Relaxed surfaces of TiMoN2 (P63/mmc)

Miller indices refer to the conventional cell with roughly a = 2.9 Å, c = 10.5 Å. A slab's termination, or an adsorbate's site, needn't be the most stable one. Unless it was free, the lattice is the bulk crystal's, which may come from another functional.

A (11-28) slab (22 Mo, 44 N and 22 Ti atoms), relaxed in r2SCAN:
88
Lattice="5.0667 0 0 0 15.727 0 0 0 24.5296" pbc="T T F"
N 1.595 2.983 7.341
N 3.472 10.846 7.341
N 3.207 6.784 7.442
N 1.86 14.648 7.442
Ti 2.331 4.892 7.51
Ti 2.736 12.755 7.51
Mo 0.943 0.901 7.744
Mo 4.124 8.764 7.744
N 4.203 1.69 8.278
N 0.717 5.559 8.29
N 0.863 9.554 8.278
N 4.35 13.423 8.29
Ti 0.001 3.53 8.371
Ti 5.066 11.393 8.371
Mo 1.575 7.531 8.486
Mo 3.492 15.394 8.486
Ti 2.566 2.444 9.117
Ti 2.501 10.308 9.117
N 3.262 4.442 9.168
N 1.805 12.306 9.168
Mo 4.167 6.38 9.356
Mo 0.9 14.244 9.356
N 1.771 0.482 9.487
N 3.296 8.345 9.487
Ti 5.047 1.355 10.227
N 0.821 3.296 10.214
Ti 0.02 9.219 10.227
N 4.246 11.159 10.214
Mo 1.624 5.273 10.333
Mo 3.443 13.136 10.333
N 0.81 7.283 10.396
N 4.256 15.147 10.396
N 3.363 2.237 11.212
N 1.704 10.1 11.212
Ti 2.502 0.325 11.349
Mo 4.228 4.164 11.279
N 3.329 6.141 11.311
Ti 2.565 8.188 11.349
Mo 0.839 12.027 11.279
N 1.738 14.005 11.311
N 0.792 1.125 12.222
N 4.274 8.988 12.222
Mo 1.694 3.089 12.265
N 0.792 5.054 12.308
Ti 0 7.021 12.265
Mo 3.372 10.953 12.265
N 4.274 12.918 12.308
Ti 0 14.885 12.265
N 3.329 0.038 13.218
Ti 2.502 5.854 13.18
N 1.738 7.901 13.218
Ti 2.565 13.718 13.18
Mo 4.228 2.015 13.251
N 3.363 3.942 13.317
Mo 0.839 9.879 13.251
N 1.704 11.806 13.317
N 4.256 6.759 14.134
N 0.81 14.623 14.134
Mo 1.624 0.906 14.196
Mo 3.443 8.77 14.196
N 0.821 2.883 14.316
Ti 5.047 4.824 14.302
N 4.246 10.747 14.316
Ti 0.02 12.687 14.302
N 1.771 5.697 15.043
N 3.296 13.561 15.043
Mo 0.9 7.662 15.174
Mo 4.167 15.526 15.174
N 3.262 1.737 15.362
Ti 2.566 3.735 15.413
N 1.805 9.6 15.362
Ti 2.501 11.598 15.413
Mo 3.492 6.512 16.043
Mo 1.575 14.375 16.043
N 0.717 0.62 16.24
Ti 0.001 2.649 16.158
N 4.35 8.483 16.24
Ti 5.066 10.512 16.158
N 4.203 4.489 16.251
N 0.863 12.352 16.251
Mo 0.943 5.278 16.786
Mo 4.124 13.142 16.786
Ti 2.331 1.287 17.02
Ti 2.736 9.151 17.02
N 1.86 7.258 17.088
N 3.207 15.122 17.088
N 1.595 3.196 17.189
N 3.472 11.06 17.189
